Relaxed point defects in Pb5Zr2Ti3O15 (Pmm2)

Each is one defect in a periodic cell, named by the atoms that it adds and removes. Nearby atoms may have rearranged, and its site needn't be the most stable one. Unless it was free, the lattice is the bulk crystal's, which may come from another functional.

Pb in place of one O atom (O74Pb26Ti15Zr10, charge +4), loosely relaxed in r2SCAN:
125
Lattice="7.9721 0 -4.3555 3.986 0 8.711 3.986 -19.749 0" pbc="T T T"
O 7.965 -2.079 -2.889
O 9.992 -15.533 -2.789
O 7.983 -13.694 -2.8
O 9.946 -11.751 -2.829
O 7.97 -9.857 -2.772
O 9.959 -7.965 -2.83
O 7.971 -6.055 -2.786
O 6.062 -0.004 -2.718
Zr 5.948 -2.182 -2.57
Zr 10.02 -17.591 -2.455
Ti 9.972 -13.627 -2.386
Ti 9.95 -9.857 -2.377
Ti 5.968 -6.103 -2.398
Ti 9.953 -6.081 -2.384
O 12.085 -17.682 -2.311
O 5.768 -17.678 -0.719
O 5.947 -13.703 -0.708
O 9.929 -13.67 -0.614
O 5.969 -9.866 -0.643
O 9.956 -9.852 -0.613
O 5.961 -6.078 -0.636
O 9.955 -6.064 -0.616
O 2.029 -2.01 -0.465
O 5.903 -1.959 -0.543
O 9.989 -1.638 -0.537
O 9.884 -17.841 -0.427
Pb 7.226 -0.108 -0.312
Pb 3.914 -15.243 -0.163
Pb 8.061 -15.336 -0.103
Pb 8.01 -4.266 -0.052
Pb 3.842 -0.233 -0.114
Pb 11.965 -15.556 0.009
Pb 3.983 -11.662 -0.03
Pb 7.963 -11.692 -0.014
Pb 11.95 -11.721 -0.023
Pb 3.973 -8 -0.017
Pb 7.976 -7.996 -0.016
Pb 3.94 -4.29 -0.035
Zr 5.928 -17.528 1.201
O 5.945 -15.497 1.428
O 9.982 -4.125 1.441
O 7.982 -2.135 1.378
O 5.998 -19.722 1.457
O 12.033 -17.571 1.489
O 9.955 -15.559 1.485
O 7.97 -13.664 1.549
O 5.983 -11.75 1.51
O 9.971 -11.757 1.528
O 5.986 -7.973 1.527
O 9.974 -7.95 1.532
O 7.982 -6.029 1.548
O 5.973 -4.214 1.452
O 3.996 -2.091 1.469
O 11.959 -13.684 1.564
O 3.972 -13.619 1.556
O 3.984 -9.86 1.599
O 7.976 -9.859 1.6
O 11.961 -9.86 1.583
O 3.979 -6.064 1.576
O 1.998 -4.168 1.575
O 5.891 -0.049 1.583
O 7.877 -17.611 1.709
O 13.96 -19.654 1.799
Zr 9.941 -17.634 1.793
Zr 6.025 -2.212 1.801
Zr 1.988 -2.106 1.845
Zr 9.969 -1.988 1.807
Ti 5.967 -13.636 1.95
Ti 5.969 -6.1 1.932
Ti 9.97 -6.038 1.911
Ti 9.98 -13.639 1.951
Ti 5.976 -9.865 1.979
Ti 9.967 -9.852 1.97
Zr 13.986 -17.594 2.152
O 5.976 -13.683 3.716
O 9.978 -13.675 3.713
O 13.983 -13.695 3.682
O 5.983 -9.866 3.741
O 9.975 -9.859 3.733
O 6.007 -6.025 3.701
O 9.979 -5.981 3.68
Pb 6.01 -19.069 3.816
O 10.018 -17.892 3.796
O 6.047 -2.042 3.806
O 10.024 -1.96 3.832
Pb 4.722 -0.248 4.004
O 14.194 -17.667 4.076
Pb 11.822 -0.248 4.204
Pb 7.932 -15.479 4.26
Pb 7.965 -11.718 4.312
Pb 11.959 -11.722 4.324
Pb 3.972 -7.989 4.342
Pb 7.967 -8.006 4.322
Pb 11.954 -8.004 4.331
Pb 7.954 -4.298 4.267
Pb 11.931 -4.297 4.296
Pb 4.005 -4.223 4.346
Pb 12.115 -19.745 4.373
Pb 11.98 -15.482 4.359
O 7.857 -17.601 5.627
O 9.955 -15.569 5.74
O 11.974 -17.644 5.841
O 9.97 -11.765 5.85
O 4.018 -2.085 5.789
O 7.966 -2.042 5.795
O 5.992 -15.566 5.851
O 7.97 -13.692 5.884
O 5.977 -11.764 5.861
O 7.971 -9.865 5.929
O 5.982 -7.961 5.876
O 9.963 -7.969 5.852
O 7.974 -6.056 5.907
O 4.003 -6.027 5.909
O 6.001 -4.176 5.854
O 9.962 -4.201 5.855
O 6.034 -0.038 5.854
Zr 9.915 -17.646 5.98
Ti 9.951 -13.654 6.232
Ti 5.958 -13.652 6.255
Ti 5.971 -9.863 6.309
Ti 9.958 -9.868 6.304
Ti 5.986 -6.081 6.299
Zr 5.99 -2.145 6.276
O 5.983 -9.864 8.075
O 5.989 -6.022 8.072

Pb in place of one O atom (O74Pb26Ti15Zr10, charge -2), loosely relaxed in r2SCAN:
125
Lattice="7.9721 0 -4.3555 3.986 0 8.711 3.986 -19.749 0" pbc="T T T"
O 11.952 -17.757 -2.866
O 9.961 -11.853 -2.916
O 9.96 -7.915 -2.921
O 7.965 -2.029 -2.868
O 5.984 -0.016 -2.861
O 9.995 -15.651 -2.777
O 7.98 -13.789 -2.777
O 7.981 -9.882 -2.848
O 7.974 -5.98 -2.769
Ti 9.963 -9.882 -2.634
Zr 9.944 -17.716 -2.453
Zr 5.966 -2.061 -2.465
Ti 9.966 -13.757 -2.424
Ti 6.01 -6.03 -2.398
Ti 9.955 -6.009 -2.429
O 10.172 -9.884 -0.862
O 5.998 -13.852 -0.652
O 9.981 -13.772 -0.657
O 6.297 -9.885 -0.69
O 9.982 -6.016 -0.663
O 5.997 -5.939 -0.64
O 9.972 -17.796 -0.491
O 5.936 -17.646 -0.488
O 2.013 -2.139 -0.494
O 5.938 -2.023 -0.496
O 9.998 -1.882 -0.501
Pb 3.89 -12 -0.198
Pb 3.88 -7.772 -0.202
Pb 11.967 -19.72 -0.056
Pb 8.091 -11.786 -0.085
Pb 8.098 -7.982 -0.092
Pb 3.967 -15.701 -0.038
Pb 7.948 -15.601 -0.029
Pb 11.937 -15.571 -0.047
Pb 11.873 -11.695 0.002
Pb 7.937 -4.169 -0.036
Pb 3.944 -4.064 -0.039
Pb 4.033 -0.018 -0.039
O 5.986 -11.862 1.224
O 3.951 -9.888 1.186
Ti 5.822 -9.883 1.235
O 5.987 -7.913 1.225
O 8.133 -9.883 1.303
O 9.954 -4.116 1.407
O 7.972 -17.734 1.466
O 11.962 -17.709 1.462
O 9.964 -15.649 1.459
O 3.984 -13.747 1.528
O 3.979 -6.019 1.513
O 7.981 -5.993 1.531
O 5.977 -4.137 1.532
O 7.974 -2.052 1.451
O 3.989 -2.014 1.487
O 1.987 -0.001 1.454
O 5.984 -0.011 1.533
O 5.978 -15.628 1.569
O 7.984 -13.772 1.551
O 11.96 -13.827 1.607
O 2.03 -4.11 1.598
O 9.995 -0.001 1.609
O 9.887 -11.842 1.73
O 11.759 -9.888 1.733
O 9.89 -7.92 1.733
Ti 5.96 -6.08 1.843
Zr 5.98 -17.696 1.882
Zr 9.964 -17.703 1.885
Zr 13.945 -17.681 1.901
Ti 5.971 -13.691 1.87
Ti 9.996 -5.997 1.935
Zr 5.987 -2.076 1.893
Zr 9.956 -2.069 1.895
Zr 1.983 -2.043 1.891
Ti 9.997 -13.758 1.958
Ti 9.913 -9.88 2.116
O 5.984 -13.579 3.641
O 5.979 -6.185 3.617
O 10.045 -13.902 3.718
Pb 6.174 -9.88 3.741
O 10.042 -5.83 3.696
O 13.941 -13.905 3.772
O 5.99 -17.862 3.851
O 10.006 -17.761 3.856
O 14.003 -17.641 3.864
O 9.811 -9.883 3.931
O 13.727 -9.882 3.895
O 9.97 -2.139 3.857
O 6.032 -1.965 3.859
Pb 8.085 -7.706 4.147
Pb 8.086 -12.04 4.162
Pb 15.903 -19.734 4.33
Pb 11.942 -15.633 4.315
Pb 12.006 -11.761 4.273
Pb 12.002 -8.003 4.272
Pb 3.984 -4.191 4.306
Pb 7.972 -4.114 4.346
Pb 11.92 -4.122 4.308
Pb 3.865 -0.028 4.288
Pb 7.813 -0.021 4.307
Pb 7.962 -15.629 4.352
Pb 3.913 -8.05 4.368
O 7.964 -17.67 5.808
O 11.945 -17.718 5.847
O 5.969 -15.632 5.774
O 9.954 -15.638 5.841
O 5.973 -4.138 5.787
O 3.977 -2.087 5.811
O 7.958 -2.076 5.827
O 9.968 -11.833 5.943
O 9.971 -7.934 5.935
O 9.95 -4.132 5.882
O 5.996 -0.014 5.946
O 7.954 -13.792 5.969
O 7.948 -5.992 5.984
O 3.986 -5.929 5.956
Ti 9.949 -9.881 6.226
Zr 9.95 -17.699 6.26
Ti 5.952 -13.728 6.35
Ti 10.003 -13.74 6.3
O 5.92 -11.856 6.264
O 5.896 -7.91 6.268
Zr 5.956 -2.084 6.252
Ti 6.145 -9.885 6.448
O 8.018 -9.88 6.429
Ti 5.96 -6.037 6.359
O 5.975 -5.86 8.137

Pb in place of one O atom (O74Pb26Ti15Zr10, charge +3, atomic moments summing to 0.6 μB), loosely relaxed in r2SCAN:
125
Lattice="7.9721 0 -4.3555 3.986 0 8.711 3.986 -19.749 0" pbc="T T T"
O 7.964 -2.132 -2.852
O 12.08 -17.521 -2.777
O 9.932 -15.566 -2.84
O 7.984 -13.663 -2.826
O 9.989 -11.75 -2.845
O 7.986 -9.865 -2.753
O 9.963 -7.954 -2.816
O 7.97 -6.025 -2.789
Zr 5.893 -2.176 -2.687
O 6.173 -0.023 -2.649
Zr 9.999 -17.691 -2.495
Ti 9.958 -13.645 -2.493
Ti 9.974 -9.857 -2.391
Ti 5.973 -6.087 -2.424
Ti 9.981 -6.051 -2.397
O 5.751 -17.683 -0.78
O 5.995 -13.685 -0.682
O 9.999 -13.659 -0.691
O 5.97 -6.019 -0.651
Pb 12.8 -17.925 -0.584
O 5.994 -9.87 -0.613
O 9.993 -9.865 -0.624
O 9.953 -6.011 -0.624
O 5.735 -2.182 -0.609
O 10.445 -17.587 -0.5
O 2.043 -1.98 -0.495
O 9.934 -2.033 -0.505
Pb 7.701 -0.846 -0.414
Pb 4.096 -0.41 -0.258
Pb 8.14 -15.384 -0.091
Pb 11.848 -15.135 -0.076
Pb 4.047 -4.233 -0.059
Pb 3.967 -15.465 -0.038
Pb 4.021 -11.713 -0.029
Pb 7.989 -11.712 -0.026
Pb 11.977 -11.653 0.004
Pb 3.984 -7.984 -0.008
Pb 7.977 -7.996 -0.003
Pb 7.99 -4.321 -0.022
Zr 6.126 -17.691 1.102
O 8.102 -17.586 1.256
O 6.076 -15.572 1.386
O 6.021 -0.077 1.438
O 10.014 -15.522 1.52
O 8.012 -13.657 1.545
O 5.996 -11.775 1.501
O 9.984 -11.754 1.532
O 5.994 -7.968 1.519
O 9.974 -7.956 1.525
O 2.011 -4.164 1.514
O 9.97 -4.161 1.536
O 7.945 -2.182 1.527
O 3.99 -2.066 1.466
O 5.973 -19.7 1.558
O 4.009 -13.705 1.562
O 11.991 -13.62 1.649
O 4.003 -9.857 1.584
O 7.986 -9.862 1.585
O 11.971 -9.859 1.598
O 3.988 -6.08 1.601
O 7.969 -6.044 1.588
O 5.943 -4.189 1.555
O 14.119 -19.697 1.659
Zr 10.069 -17.747 1.741
O 12.122 -17.593 1.696
Zr 2.003 -2.074 1.844
Ti 5.995 -13.696 1.88
Zr 9.947 -2.026 1.877
Ti 9.954 -13.642 2.013
Ti 5.981 -9.874 1.955
Ti 9.965 -9.861 1.979
Ti 5.952 -6.085 1.972
Ti 9.97 -6.059 1.973
Zr 5.948 -2.13 1.974
Zr 14.073 -17.641 2.162
O 10.032 -17.832 3.744
O 5.998 -13.725 3.66
O 5.978 -9.874 3.721
O 9.972 -9.855 3.74
O 6.014 -6.058 3.743
O 9.947 -6.059 3.737
O 9.967 -13.656 3.77
O 13.982 -13.652 3.797
O 5.964 -1.975 3.902
O 10.004 -1.968 3.867
O 14.21 -17.75 4.068
Pb 7.773 -0.005 4.232
Pb 7.853 -15.47 4.267
Pb 11.958 -15.476 4.304
Pb 11.944 -11.709 4.334
Pb 7.964 -8.024 4.344
Pb 7.891 -4.367 4.252
Pb 12.022 -4.27 4.315
Pb 11.839 -0.176 4.275
Pb 3.965 -0.093 4.291
Pb 7.951 -11.733 4.353
Pb 3.981 -7.977 4.36
Pb 11.969 -7.991 4.353
Pb 3.903 -4.198 4.356
O 7.888 -17.603 5.534
O 9.984 -15.566 5.767
O 9.897 -4.203 5.806
O 3.957 -2.134 5.798
O 7.917 -1.842 5.835
O 5.83 -0.002 5.803
O 11.975 -17.781 5.856
Zr 9.925 -17.645 5.919
O 7.98 -13.657 5.916
O 6.006 -11.757 5.898
O 9.974 -11.755 5.876
O 5.974 -7.968 5.893
O 9.979 -7.972 5.888
O 7.963 -6.082 5.905
O 3.99 -6.033 5.943
O 6.02 -4.162 5.88
O 6.072 -15.547 6.013
O 7.982 -9.858 5.965
Zr 5.94 -2.101 6.226
Ti 9.953 -13.667 6.261
Ti 9.977 -9.871 6.332
Ti 5.971 -6.072 6.313
Ti 6.006 -13.663 6.38
Ti 5.993 -9.862 6.35
O 5.993 -9.847 8.112
O 5.96 -6.047 8.081

Pb in place of one O atom (O74Pb26Ti15Zr10, charge -1, atomic moments summing to 0.6 μB), loosely relaxed in r2SCAN:
125
Lattice="7.9721 0 -4.3555 3.986 0 8.711 3.986 -19.749 0" pbc="T T T"
O 11.951 -17.744 -2.861
O 9.958 -11.853 -2.911
O 7.987 -9.882 -2.869
O 9.959 -7.916 -2.923
O 7.966 -2.039 -2.872
O 5.98 -0.013 -2.853
O 9.985 -15.637 -2.782
O 7.984 -13.775 -2.776
O 7.98 -5.995 -2.767
Ti 9.957 -9.881 -2.633
Zr 5.97 -2.059 -2.455
Zr 9.944 -17.712 -2.442
Ti 9.972 -13.749 -2.399
Ti 6.023 -6.02 -2.391
Ti 9.96 -6.018 -2.412
O 10.156 -9.879 -0.856
O 5.99 -13.833 -0.651
O 6.306 -9.883 -0.717
O 9.985 -13.754 -0.633
O 5.993 -5.962 -0.634
O 9.995 -6.046 -0.646
O 9.97 -17.793 -0.481
O 5.937 -17.636 -0.48
O 2.008 -2.153 -0.486
O 5.944 -2.027 -0.485
O 9.999 -1.878 -0.493
Pb 3.867 -12.028 -0.204
Pb 3.866 -7.747 -0.206
Pb 8.084 -11.79 -0.083
Pb 8.087 -7.981 -0.089
Pb 11.96 -19.722 -0.043
Pb 3.968 -15.704 -0.033
Pb 7.93 -15.611 -0.012
Pb 11.931 -15.584 -0.037
Pb 11.843 -11.685 0.019
Pb 7.925 -4.166 -0.019
Pb 3.947 -4.067 -0.033
Pb 4.037 -0.017 -0.031
O 3.927 -9.888 1.176
Ti 5.784 -9.887 1.169
O 5.969 -11.837 1.259
O 8.137 -9.885 1.301
O 5.964 -7.938 1.263
O 9.952 -4.124 1.419
O 7.97 -17.728 1.475
O 11.96 -17.695 1.471
O 9.953 -15.642 1.481
O 3.978 -13.738 1.538
O 3.975 -6.025 1.518
O 7.973 -6.015 1.542
O 5.976 -4.149 1.542
O 7.973 -2.066 1.459
O 3.988 -2.028 1.492
O 1.984 -0.002 1.462
O 5.976 -15.619 1.582
O 7.97 -13.751 1.559
O 11.948 -13.806 1.601
O 2.017 -4.122 1.593
O 5.984 -0.012 1.551
O 9.991 -0.001 1.626
O 9.899 -11.836 1.686
O 11.766 -9.89 1.732
O 9.911 -7.928 1.683
Zr 5.979 -17.696 1.893
Zr 9.963 -17.703 1.902
Zr 13.944 -17.679 1.909
Ti 9.98 -13.753 1.947
Ti 5.968 -13.685 1.896
Ti 5.962 -6.087 1.874
Ti 9.989 -6 1.923
Zr 5.987 -2.078 1.904
Zr 9.955 -2.071 1.904
Zr 1.983 -2.047 1.898
Ti 9.909 -9.884 2.101
O 5.974 -6.175 3.643
O 13.95 -13.855 3.718
O 9.978 -13.832 3.718
O 5.98 -13.588 3.664
Pb 6.193 -9.869 3.705
O 10.006 -5.883 3.691
O 5.993 -17.866 3.861
O 10.006 -17.753 3.87
O 13.994 -17.62 3.873
O 9.808 -9.882 3.914
O 9.962 -2.151 3.866
O 6.038 -1.98 3.87
Pb 8.15 -12.039 4.233
Pb 8.15 -7.704 4.198
Pb 15.911 -19.728 4.337
Pb 7.971 -15.647 4.344
Pb 11.966 -15.644 4.327
Pb 12.013 -11.777 4.272
Pb 12.01 -7.989 4.27
Pb 3.991 -4.18 4.309
Pb 7.985 -4.088 4.337
Pb 11.939 -4.114 4.318
Pb 3.849 -0.03 4.296
Pb 7.82 -0.025 4.318
Pb 3.869 -8.055 4.401
O 7.965 -17.664 5.822
O 11.948 -17.693 5.847
O 5.97 -15.625 5.771
O 9.962 -15.631 5.842
O 5.971 -4.146 5.788
O 3.978 -2.092 5.821
O 7.962 -2.089 5.839
O 7.965 -13.777 5.936
O 9.97 -11.832 5.901
O 9.975 -7.934 5.897
O 3.982 -5.957 5.939
O 9.964 -4.136 5.891
O 7.964 -6.002 5.963
O 6.013 -0.015 5.964
O 5.947 -11.827 6.149
Ti 9.956 -9.877 6.203
O 5.928 -7.939 6.162
Zr 9.951 -17.702 6.266
Ti 10.016 -13.751 6.302
Ti 5.946 -13.719 6.294
Ti 5.965 -6.042 6.308
Zr 5.958 -2.084 6.26
Ti 6.15 -9.882 6.44
O 8.033 -9.886 6.389
O 5.98 -5.904 8.088
O 5.775 -9.889 8.233

Pb in place of one Zr atom (O75Pb26Ti15Zr9, charge -2), loosely relaxed in r2SCAN:
125
Lattice="7.9721 0 -4.3555 3.986 0 8.711 3.986 -19.749 0" pbc="T T T"
O 11.973 -17.63 -3.023
O 9.958 -11.754 -2.942
O 7.978 -9.864 -2.855
O 9.973 -7.974 -2.894
O 10.031 -15.566 -2.828
O 7.974 -6.088 -2.807
O 6.008 -4.217 -2.772
O 7.953 -2.215 -2.77
O 5.934 -0.025 -2.728
Ti 9.998 -13.668 -2.483
Ti 9.971 -9.865 -2.47
Zr 10.023 -17.671 -2.439
Ti 5.952 -6.062 -2.404
Ti 9.971 -6.054 -2.443
Zr 5.959 -2.09 -2.411
O 6.014 -13.522 -0.756
O 5.956 -17.932 -0.684
O 10.013 -13.627 -0.717
O 5.984 -9.882 -0.733
O 9.971 -9.882 -0.708
O 9.983 -6.092 -0.68
O 5.989 -6.08 -0.635
O 10.288 -17.763 -0.472
O 1.989 -2.034 -0.461
O 9.987 -1.848 -0.479
O 5.973 -2.217 -0.434
Pb 7.677 -19.443 -0.155
Pb 7.872 -0.161 -0.202
Pb 4.212 -19.442 -0.089
Pb 4.047 -15.613 -0.064
Pb 7.929 -15.575 -0.084
Pb 11.946 -11.774 -0.06
Pb 4.001 -11.744 -0.121
Pb 7.973 -11.735 -0.105
Pb 3.971 -7.942 -0.066
Pb 7.977 -7.946 -0.059
Pb 11.888 -15.541 0.02
Pb 7.914 -4.156 -0.018
Pb 4.017 -4.048 -0.018
O 8.073 -17.65 1.212
O 5.991 -15.363 1.209
O 9.875 -15.528 1.406
O 5.976 -11.72 1.42
O 11.952 -13.707 1.517
O 3.982 -13.615 1.47
O 7.984 -13.595 1.49
O 9.998 -11.761 1.475
O 3.991 -9.863 1.511
O 7.977 -9.868 1.524
O 11.959 -9.859 1.527
O 5.985 -7.969 1.464
O 9.953 -7.975 1.459
O 3.989 -6.08 1.533
O 7.974 -6.074 1.543
O 1.993 -4.175 1.525
O 5.989 -4.193 1.509
O 10.013 -4.196 1.509
O 7.994 -2.246 1.484
O 2.036 -0.014 1.527
O 4.002 -2.19 1.611
O 11.961 -17.228 1.734
O 6.236 -0.005 1.708
Zr 10.001 -17.706 1.842
Zr 1.978 -2.055 1.848
Zr 13.914 -17.738 1.927
Ti 9.925 -13.675 1.901
Ti 5.976 -13.612 1.865
Ti 5.974 -9.85 1.905
Ti 9.957 -9.862 1.91
Ti 5.955 -6.056 1.92
Ti 9.961 -6.059 1.929
Zr 5.991 -2.051 1.925
Zr 9.942 -2.122 2.022
O 9.786 -0.102 2.272
Pb 6.042 -17.48 2.355
O 5.979 -13.689 3.637
O 13.949 -13.713 3.649
O 9.928 -13.723 3.668
O 5.982 -9.864 3.667
O 9.957 -9.836 3.667
O 5.932 -6.056 3.689
O 9.979 -6.066 3.694
O 9.915 -17.574 3.833
O 6.025 -2.251 3.891
O 13.835 -17.733 3.966
O 9.811 -2.302 3.986
Pb 12.288 -19.72 4.193
Pb 3.761 -0.222 4.186
Pb 12.026 -15.651 4.305
Pb 7.946 -11.751 4.273
Pb 11.992 -11.766 4.256
Pb 3.972 -7.953 4.299
Pb 7.957 -7.932 4.312
Pb 11.952 -7.938 4.291
Pb 4.023 -4.167 4.342
Pb 7.935 -4.071 4.344
O 5.791 -18.622 4.415
Pb 8.049 -15.501 4.355
Pb 11.931 -4.158 4.39
O 9.981 -11.747 5.73
O 6.055 -15.574 5.801
O 11.983 -13.664 5.845
O 7.982 -13.631 5.844
O 5.966 -11.777 5.814
O 5.983 -7.971 5.82
O 9.951 -7.965 5.817
O 3.935 -2.031 5.829
O 7.923 -17.585 5.912
O 9.935 -15.551 5.876
O 7.968 -9.875 5.856
O 3.975 -6.121 5.896
O 5.861 -4.189 5.929
O 5.99 -0.042 5.909
Zr 9.946 -17.743 6.005
O 11.989 -17.532 5.978
O 7.95 -6.072 5.957
O 7.948 -2.312 5.99
Ti 5.988 -13.715 6.242
Ti 10.009 -13.647 6.209
Ti 5.967 -9.87 6.243
Ti 9.969 -9.865 6.217
Ti 5.963 -6.059 6.313
Zr 5.965 -2.043 6.26
O 5.982 -9.863 8.005
O 5.949 -6.097 8.075

Pb in place of one Zr atom (O75Pb26Ti15Zr9, charge -1, atomic moments summing to 0.9 μB), loosely relaxed in r2SCAN:
125
Lattice="7.9721 0 -4.3555 3.986 0 8.711 3.986 -19.749 0" pbc="T T T"
O 11.963 -17.656 -3.03
O 10.037 -15.564 -2.89
O 7.984 -13.693 -2.851
O 9.952 -11.766 -2.907
O 9.963 -7.972 -2.885
O 7.971 -9.867 -2.84
O 7.975 -6.067 -2.814
O 7.962 -2.196 -2.802
O 5.868 -0.01 -2.684
Ti 9.983 -13.684 -2.475
Ti 9.961 -9.865 -2.453
Zr 9.991 -17.687 -2.448
Ti 9.971 -6.053 -2.437
Ti 5.955 -6.045 -2.428
Zr 5.983 -2.055 -2.404
O 6.026 -17.997 -0.658
O 9.995 -13.692 -0.708
O 5.985 -13.591 -0.724
O 5.987 -9.874 -0.707
O 9.959 -9.876 -0.691
O 9.994 -6.084 -0.675
O 5.982 -6.049 -0.66
O 10.054 -17.595 -0.481
O 2.006 -1.98 -0.477
O 9.977 -1.797 -0.474
O 5.996 -2.242 -0.44
Pb 4.239 -19.485 -0.132
Pb 7.755 -19.542 -0.116
Pb 4.025 -15.561 -0.06
Pb 7.973 -15.611 -0.068
Pb 3.988 -11.749 -0.091
Pb 7.965 -11.747 -0.08
Pb 3.969 -7.95 -0.057
Pb 11.837 -15.549 0
Pb 11.943 -11.773 -0.044
Pb 7.971 -7.951 -0.047
Pb 7.878 -4.159 -0.037
Pb 4.013 -4.073 -0.029
Pb 8.153 -0.132 -0.025
O 7.999 -17.671 1.336
O 5.991 -15.447 1.308
O 5.977 -11.738 1.445
O 11.951 -17.396 1.537
O 9.892 -15.539 1.462
O 11.943 -13.709 1.534
O 3.987 -13.637 1.488
O 7.975 -13.62 1.511
O 9.984 -11.768 1.482
O 3.985 -9.865 1.526
O 7.972 -9.871 1.529
O 11.954 -9.866 1.539
O 5.988 -7.968 1.474
O 9.95 -7.97 1.476
O 3.982 -6.086 1.535
O 2 -4.162 1.525
O 5.951 -4.208 1.501
O 10.053 -4.172 1.525
O 7.987 -2.296 1.481
O 2 -0.01 1.505
O 7.974 -6.05 1.554
O 3.992 -2.149 1.572
O 6.113 -0.009 1.724
Zr 9.987 -17.711 1.858
Zr 13.934 -17.695 1.934
Ti 9.915 -13.675 1.925
Ti 5.979 -13.633 1.892
Ti 5.968 -9.859 1.914
Ti 9.953 -9.862 1.919
Ti 5.952 -6.061 1.93
Ti 9.959 -6.047 1.929
Zr 1.98 -2.055 1.87
Zr 5.993 -2.06 1.884
Zr 9.964 -2.119 1.968
O 9.534 -0.066 1.951
Pb 5.998 -17.56 2.223
O 5.986 -13.685 3.658
O 9.905 -13.719 3.693
O 13.962 -13.688 3.66
O 5.978 -9.868 3.675
O 9.958 -9.847 3.678
O 9.979 -6.062 3.692
O 5.915 -6.038 3.701
O 9.895 -17.575 3.841
O 13.844 -17.806 3.926
O 5.985 -2.223 3.868
O 9.842 -2.141 3.936
Pb 4.019 -0.213 4.149
O 6.062 -18.409 4.236
Pb 8.271 -0.034 4.175
Pb 11.996 -15.614 4.32
Pb 7.945 -11.758 4.291
Pb 11.976 -11.756 4.284
Pb 3.965 -7.963 4.306
Pb 7.963 -7.946 4.318
Pb 11.949 -7.939 4.3
Pb 4.053 -4.213 4.319
Pb 7.97 -4.068 4.338
Pb 8.045 -15.534 4.369
Pb 11.943 -4.148 4.381
O 5.961 -11.778 5.821
O 9.976 -11.758 5.78
O 5.988 -7.972 5.835
O 9.949 -7.96 5.827
O 6.059 -0.038 5.83
O 11.992 -17.469 5.905
O 6.033 -15.592 5.855
O 9.918 -15.562 5.864
O 7.97 -13.652 5.855
O 7.969 -9.875 5.878
O 3.983 -6.116 5.888
O 7.949 -6.046 5.924
O 5.859 -4.17 5.92
O 9.989 -4.191 5.875
O 7.971 -2.286 5.946
O 3.956 -1.91 5.857
Zr 9.98 -17.741 6.049
O 7.96 -17.647 6.022
Ti 9.985 -13.658 6.233
Ti 9.962 -9.863 6.244
Ti 5.972 -13.71 6.252
Ti 5.967 -9.87 6.258
Ti 5.968 -6.059 6.303
Zr 5.99 -2.055 6.252
O 5.976 -9.874 8.021
O 5.962 -6.085 8.065
